Relaxed surfaces of AuCu3O4 (P2/m)

Miller indices refer to the conventional cell with roughly a = 6.0 Å, b = 3.0 Å, c = 10.5 Å, beta = 90.3°. A slab's termination, or an adsorbate's site, needn't be the most stable one. Unless it was free, the lattice is the bulk crystal's, which may come from another functional.

A (001) slab (2 Au, 6 Cu and 8 O atoms), relaxed in r2SCAN:
16
Lattice="2.9115 0 0 0 6.0559 0 0 0 23.5893" pbc="T T F"
O 0 4.416 7.32
Au 0 2.473 7.786
Cu 1.456 5.458 7.932
O 0 0.55 8.554
O 0 2.686 10.352
Cu 0 0.835 10.548
Cu 1.456 3.845 10.661
O 0 5.051 11.031
O 0 1.003 12.554
Cu 1.456 2.209 12.925
Cu 0 5.22 13.037
O 0 3.368 13.233
O 0 5.504 15.031
Cu 1.456 0.596 15.653
Au 0 3.581 15.799
O 0 1.639 16.264
